Relaxed point defects in TeW3Mg4O16 (P2)

Each is one defect in a periodic cell, named by the atoms that it adds and removes. Nearby atoms may have rearranged, and its site needn't be the most stable one. Unless it was free, the lattice is the bulk crystal's, which may come from another functional.

One O vacancy (Mg16O63Te4W12), relaxed in r2SCAN:
95
Lattice="-9.3775 -5.6683 -0.016 18.755 0 0.0319 -0.1904 5.6683 9.8866" pbc="T T T"
W -4.727 -4.653 0.003
Te -0.01 -4.698 0.003
W 4.7 -4.649 0.01
Te 9.388 -4.546 0.03
Mg 2.346 -1.952 0.005
Mg -2.317 -1.882 0.026
Mg 6.991 -1.914 0.018
O -3.545 -3.554 0.762
O 1.199 -3.535 0.778
O 5.859 -3.549 0.804
O 5.647 -0.626 0.942
O 10.361 -0.619 0.92
O 1.038 -0.685 0.962
O 15.032 -0.655 0.956
O 13.005 0.566 1.548
O 17.663 0.548 1.621
O 3.611 0.58 1.573
O 8.318 0.585 1.574
O 3.448 -2.179 1.749
O 8.137 -2.153 1.738
O 12.772 -2.182 1.746
O -1.261 -2.161 1.761
W -0.032 -1.043 2.419
Mg 6.997 -3.868 2.527
Mg -2.376 -3.814 2.492
Mg 2.274 -3.823 2.469
W 4.63 -1.064 2.496
W 9.313 -1.051 2.494
W 13.988 -1.061 2.497
Mg -6.968 -3.863 2.598
O 10.536 -2.19 3.129
O -3.566 -2.156 3.217
O 1.133 -2.127 3.246
O 5.844 -2.149 3.241
O 0.969 0.629 3.372
O 5.633 0.595 3.416
O 10.331 0.588 3.408
O 14.987 0.567 3.427
O 3.596 -0.632 4.03
O 8.287 -0.6 4.038
O 12.947 -0.646 4.029
O -1.072 -0.567 4.068
O 12.79 2.11 4.215
O 8.081 2.157 4.195
O 17.46 2.175 4.219
O 3.447 2.148 4.254
Mg -7.16 -1.913 4.929
Mg -2.424 -1.904 4.939
Mg 2.24 -1.932 4.94
Te -0.109 0.955 4.932
Mg 6.96 -1.939 4.987
W 4.632 1.009 4.97
Te 9.279 0.975 4.973
W 13.973 1.004 4.975
O 5.796 2.124 5.729
O 15.151 2.11 5.74
O 1.096 2.155 5.686
O 10.47 2.178 5.732
O -3.808 -0.642 5.865
O 0.912 -0.58 5.893
O 5.601 -0.646 5.875
O 10.256 -0.581 5.854
O -1.136 0.627 6.522
O 3.576 0.588 6.498
O 8.198 0.623 6.495
O 12.918 0.593 6.507
O 3.325 3.517 6.675
O 12.726 3.512 6.714
O 8.03 3.562 6.713
O 17.395 3.598 6.768
W -4.869 -1.038 7.405
W -0.138 -1.036 7.426
W 4.565 -1.047 7.411
Mg 2.185 1.843 7.381
Mg 11.56 1.847 7.41
W 9.258 -0.996 7.48
Mg -2.466 1.865 7.458
Mg 6.892 1.856 7.45
O 1.065 3.531 8.143
O 10.22 0.618 8.246
O 5.712 3.545 8.176
O 15.12 3.526 8.215
O -3.891 0.634 8.347
O 0.873 0.608 8.348
O 10.413 3.545 8.251
O 5.549 0.595 8.364
O 12.899 5.074 8.95
O 3.476 5.037 8.97
O 8.173 5.118 8.984
O 3.326 2.121 9.132
O -1.389 2.181 9.147
O 7.891 2.202 9.121
O 17.614 5.16 9.055
O 12.577 2.121 9.241
Mg 11.641 3.927 9.865
